Relaxed structures: Fm-3m NaF(100) on P63mc BeO(10-10)

7 cells of NaF(100) on 6 of BeO(10-10), with [01-3] along [2-42-3]; the film is strained by +1.1% and −3.6% in the plane and +0.7% along its normal. The learned potential PET-MAD placed the film on the substrate, for up to three pairs of terminations. DFT then relaxed up to 6 Å on each side of the interface, with the rest of the substrate held and the rest of the film rigid, and the same atoms of each slab alone.

The interface (84 Be, 56 F, 56 Na and 84 O atoms), relaxed in r2SCAN+rVV10:
280
Lattice="5.3774 4.3662 0 -5.3774 8.7324 0 0 0 48" pbc="T T F"
O -0.001 2.743 7.441
O 2.688 2.743 7.441
O -2.69 7.109 7.441
O -0.001 7.109 7.441
O 2.688 7.109 7.441
O -0.001 11.475 7.441
Be -0.002 4.226 7.664
Be 2.687 4.226 7.664
Be -2.69 8.592 7.664
Be -0.002 8.592 7.664
Be 2.687 8.592 7.664
Be -0.002 12.959 7.664
Be -1.345 2.197 8.075
Be 1.344 2.197 8.075
O -1.346 4.905 8.141
O 1.342 4.905 8.141
O 4.031 4.905 8.141
Be -4.034 6.563 8.075
Be -1.345 6.563 8.075
Be 1.344 6.563 8.075
O -4.035 9.271 8.141
O -1.346 9.271 8.141
O 1.342 9.271 8.141
Be -1.345 10.929 8.075
O -1.345 2.722 9.733
O 1.343 2.722 9.733
O -4.034 7.088 9.733
O -1.345 7.088 9.733
O 1.343 7.088 9.733
O -1.345 11.454 9.733
Be -1.344 4.351 9.764
Be 1.344 4.351 9.764
Be 4.033 4.351 9.764
Be -4.033 8.717 9.764
Be -1.344 8.717 9.764
Be 1.344 8.717 9.764
O 0 0.537 10.492
Be -0.001 2.193 10.485
Be 2.688 2.193 10.485
O -2.689 4.903 10.492
O 0 4.903 10.492
O 2.689 4.903 10.492
Be -2.689 6.559 10.485
Be 0 6.559 10.485
Be 2.688 6.559 10.485
O -2.689 9.269 10.492
O 0 9.27 10.492
Be 0 10.925 10.485
Be 0 0 12.046
O 0 2.716 12.046
O 2.689 2.716 12.046
Be -2.689 4.366 12.046
Be 0 4.366 12.046
Be 2.689 4.366 12.046
O -2.689 7.082 12.046
O 0 7.082 12.046
O 2.689 7.082 12.046
Be -2.689 8.732 12.046
Be 0 8.732 12.046
O 0 11.448 12.046
Be -1.344 2.183 12.822
Be 1.344 2.183 12.822
O -1.344 4.899 12.822
O 1.344 4.899 12.822
O 4.033 4.899 12.822
Be -4.033 6.549 12.822
Be -1.344 6.549 12.822
Be 1.344 6.549 12.822
O -4.033 9.265 12.822
O -1.344 9.265 12.822
O 1.344 9.265 12.822
Be -1.344 10.915 12.822
O -1.344 2.716 14.375
O 1.344 2.716 14.375
Be -1.344 4.366 14.375
Be 1.344 4.366 14.375
Be 4.033 4.366 14.375
O -4.033 7.082 14.375
O -1.344 7.082 14.375
O 1.344 7.082 14.375
Be -4.033 8.732 14.375
Be -1.344 8.732 14.375
Be 1.344 8.732 14.375
O -1.344 11.448 14.375
O 0 0.533 15.151
Be 0 2.183 15.151
Be 2.689 2.183 15.151
O -2.689 4.899 15.151
O 0 4.899 15.151
O 2.689 4.899 15.151
Be -2.689 6.549 15.151
Be 0 6.549 15.151
Be 2.689 6.549 15.151
O -2.689 9.265 15.151
O 0 9.265 15.151
Be 0 10.915 15.151
Be 0 0 16.703
O 0 2.716 16.703
O 2.689 2.716 16.703
Be -2.689 4.366 16.703
Be 0 4.366 16.703
Be 2.689 4.366 16.703
O -2.689 7.082 16.703
O 0 7.082 16.703
O 2.689 7.082 16.703
Be -2.689 8.732 16.703
Be 0 8.732 16.703
O 0 11.448 16.703
Be -1.344 2.183 17.479
Be 1.344 2.183 17.479
O -1.344 4.899 17.479
O 1.344 4.899 17.479
O 4.033 4.899 17.479
Be -4.033 6.549 17.479
Be -1.344 6.549 17.479
Be 1.344 6.549 17.479
O -4.033 9.265 17.479
O -1.344 9.265 17.479
O 1.344 9.265 17.479
Be -1.344 10.915 17.479
O -1.336 2.718 19.038
O 1.348 2.721 19.047
Be -1.347 4.377 19.045
Be 1.342 4.365 19.041
Be 4.035 4.359 19.035
O -4.044 7.083 19.037
O -1.347 7.082 19.026
O 1.35 7.084 19.027
Be -4.029 8.736 19.031
Be -1.342 8.75 19.036
Be 1.343 8.754 19.044
O -1.351 11.448 19.058
Be -0.003 6.543 19.738
Be 2.696 6.54 19.738
O 0.001 0.535 19.78
Be 0.026 2.171 19.789
O -2.687 4.899 19.809
O -0.002 4.904 19.811
O 2.686 4.904 19.796
Be -2.714 6.539 19.779
O -2.687 9.269 19.782
O 0.001 9.265 19.797
Be -2.691 10.904 19.848
Be -0.007 10.903 19.841
O -2.662 7.084 21.346
O -0.024 2.714 21.405
Be 2.691 4.332 21.409
O 0.022 7.09 21.353
O 2.69 7.092 21.385
Be -5.354 8.701 21.362
Be -2.677 8.751 21.364
Be -0.001 8.793 21.42
O -0.001 11.438 21.422
O 2.648 2.701 21.459
Be -2.716 4.414 21.464
Be -0.006 4.368 21.461
Be -1.327 6.433 21.789
Be 1.35 6.399 21.78
Be 4.021 6.375 21.797
O 1.36 4.93 22.102
O 4.047 4.896 22.053
O -1.345 4.956 22.142
Be -3.992 6.534 22.146
O -4.03 9.222 22.061
O -1.356 9.272 22.087
O 1.33 9.313 22.115
Be 1.289 2.039 22.171
Be -1.353 10.845 22.172
F -3.793 7.044 23.731
F 1.025 2.218 23.798
F -1.373 11.203 23.796
Na 5.16 4.441 24.053
Na -2.511 9.056 24.071
Na 2.139 4.027 24.185
Na 0.498 9.558 24.285
Na -0.989 3.239 24.457
Na -1.761 5.922 24.476
F 3.357 5.735 24.638
F -0.711 7.796 24.582
Na 1.311 6.752 24.683
F 0.209 4.946 24.798
F 2.421 8.558 24.764
F 5.225 4.264 26.525
F -2.584 9.279 26.496
Na -1.381 11.148 26.628
Na 0.931 1.824 26.698
F 2.143 3.639 26.735
Na -3.683 7.369 26.732
F 0.485 9.91 26.696
Na 3.258 5.542 26.8
Na -0.63 7.997 26.776
F -0.942 3.026 26.871
Na 0.172 4.906 26.916
F -1.818 6.155 26.856
F 1.307 6.775 26.942
Na 2.468 8.625 26.899
F 0.944 1.764 29.039
Na 5.156 4.274 29.032
F -3.691 7.417 29.041
Na -2.529 9.279 29.034
F -1.371 11.139 29.008
Na -0.987 3.022 29.111
Na 2.088 3.645 29.058
F 0.166 4.895 29.148
F 3.254 5.505 29.095
Na -1.761 6.159 29.107
Na 1.314 6.776 29.139
F -0.629 8.045 29.083
F 2.459 8.657 29.14
Na 0.54 9.901 29.051
Na 0.93 1.785 31.384
F -0.991 3.033 31.384
F 2.082 3.656 31.384
F 5.155 4.28 31.384
Na 0.162 4.904 31.384
Na 3.234 5.528 31.384
F -1.759 6.151 31.384
F 1.314 6.775 31.384
Na -3.679 7.399 31.384
Na -0.607 8.023 31.384
Na 2.466 8.646 31.384
F -2.527 9.27 31.384
F 0.546 9.894 31.384
Na -1.375 11.141 31.384
F 0.93 1.785 33.673
Na -0.991 3.033 33.673
Na 2.082 3.656 33.673
Na 5.155 4.28 33.673
F 0.162 4.904 33.673
F 3.234 5.528 33.673
Na -1.759 6.151 33.673
Na 1.314 6.775 33.673
F -3.679 7.399 33.673
F -0.607 8.023 33.673
F 2.466 8.646 33.673
Na -2.527 9.27 33.673
Na 0.546 9.894 33.673
F -1.375 11.141 33.673
Na 0.93 1.785 35.963
F -0.991 3.033 35.963
F 2.082 3.656 35.963
F 5.155 4.28 35.963
Na 0.162 4.904 35.963
Na 3.234 5.528 35.963
F -1.759 6.151 35.963
F 1.314 6.775 35.963
Na -3.679 7.399 35.963
Na -0.607 8.023 35.963
Na 2.466 8.646 35.963
F -2.527 9.27 35.963
F 0.546 9.894 35.963
Na -1.375 11.141 35.963
F 0.937 1.79 38.26
Na -0.984 3.035 38.267
Na 2.089 3.659 38.267
Na 5.161 4.283 38.267
F 0.169 4.908 38.26
F 3.241 5.532 38.26
Na -1.752 6.154 38.267
Na 1.32 6.778 38.267
F -3.672 7.403 38.26
F -0.6 8.027 38.26
F 2.473 8.651 38.26
Na -2.521 9.273 38.267
Na 0.552 9.896 38.267
F -1.368 11.146 38.26
Na 0.931 1.783 40.55
F -0.989 3.032 40.589
F 2.084 3.655 40.589
F 5.157 4.279 40.589
Na 0.162 4.902 40.55
Na 3.235 5.526 40.55
F -1.757 6.15 40.589
F 1.316 6.774 40.589
Na -3.679 7.397 40.55
Na -0.606 8.021 40.55
Na 2.467 8.644 40.55
F -2.525 9.269 40.589
F 0.548 9.893 40.589
Na -1.374 11.139 40.55

The strained slab of Fm-3m NaF(100) alone (56 F and 56 Na atoms), relaxed in r2SCAN+rVV10:
112
Lattice="5.3774 4.3662 0 -5.3774 8.7324 0 0 0 30.24" pbc="T T F"
F 0.93 1.791 7.07
Na -0.991 3.038 7.086
Na 2.081 3.663 7.084
Na 5.154 4.286 7.088
F 0.161 4.91 7.069
F 3.234 5.533 7.071
Na -1.76 6.158 7.086
Na 1.312 6.781 7.087
F -3.68 7.405 7.071
F -0.607 8.029 7.07
F 2.465 8.652 7.07
Na -2.527 9.276 7.087
Na 0.546 9.9 7.086
F -1.375 11.147 7.07
Na 0.929 1.791 9.377
F -0.992 3.039 9.382
F 2.081 3.663 9.381
F 5.154 4.287 9.382
Na 0.16 4.91 9.377
Na 3.232 5.535 9.38
F -1.76 6.157 9.382
F 1.312 6.782 9.382
Na -3.681 7.405 9.379
Na -0.61 8.029 9.379
Na 2.462 8.653 9.378
F -2.528 9.276 9.382
F 0.544 9.9 9.382
Na -1.378 11.148 9.377
F 0.93 1.791 11.683
Na -0.991 3.039 11.682
Na 2.082 3.662 11.682
Na 5.153 4.287 11.683
F 0.161 4.91 11.682
F 3.234 5.534 11.683
Na -1.76 6.156 11.683
Na 1.313 6.781 11.684
F -3.68 7.405 11.683
F -0.607 8.028 11.683
F 2.465 8.653 11.683
Na -2.527 9.276 11.685
Na 0.545 9.899 11.682
F -1.375 11.148 11.682
Na 0.929 1.792 13.983
F -0.992 3.039 13.983
F 2.081 3.663 13.983
F 5.154 4.287 13.983
Na 0.161 4.91 13.983
Na 3.233 5.534 13.983
F -1.76 6.158 13.983
F 1.313 6.782 13.983
Na -3.681 7.405 13.983
Na -0.608 8.029 13.983
Na 2.465 8.653 13.983
F -2.528 9.276 13.983
F 0.545 9.9 13.983
Na -1.376 11.148 13.983
F 0.929 1.792 16.272
Na -0.992 3.039 16.272
Na 2.081 3.663 16.272
Na 5.154 4.287 16.272
F 0.161 4.91 16.272
F 3.233 5.534 16.272
Na -1.76 6.158 16.272
Na 1.313 6.782 16.272
F -3.681 7.405 16.272
F -0.608 8.029 16.272
F 2.465 8.653 16.272
Na -2.528 9.276 16.272
Na 0.545 9.9 16.272
F -1.376 11.148 16.272
Na 0.929 1.792 18.561
F -0.992 3.039 18.561
F 2.081 3.663 18.561
F 5.154 4.287 18.561
Na 0.161 4.91 18.561
Na 3.233 5.534 18.561
F -1.76 6.158 18.561
F 1.313 6.782 18.561
Na -3.681 7.405 18.561
Na -0.608 8.029 18.561
Na 2.465 8.653 18.561
F -2.528 9.276 18.561
F 0.545 9.9 18.561
Na -1.376 11.148 18.561
F 0.936 1.796 20.859
Na -0.985 3.042 20.866
Na 2.087 3.665 20.866
Na 5.16 4.289 20.866
F 0.167 4.915 20.859
F 3.24 5.538 20.859
Na -1.754 6.16 20.866
Na 1.319 6.784 20.866
F -3.674 7.41 20.859
F -0.601 8.034 20.859
F 2.472 8.657 20.859
Na -2.522 9.279 20.866
Na 0.551 9.903 20.866
F -1.369 11.152 20.859
Na 0.929 1.79 23.149
Na 0.161 4.908 23.149
Na 3.234 5.532 23.149
Na -3.68 7.403 23.149
Na -0.607 8.027 23.149
Na 2.466 8.651 23.149
Na -1.375 11.146 23.149
F -0.99 3.038 23.188
F 2.083 3.662 23.188
F 5.156 4.286 23.188
F -1.758 6.157 23.188
F 1.315 6.781 23.188
F -2.526 9.276 23.188
F 0.546 9.899 23.188
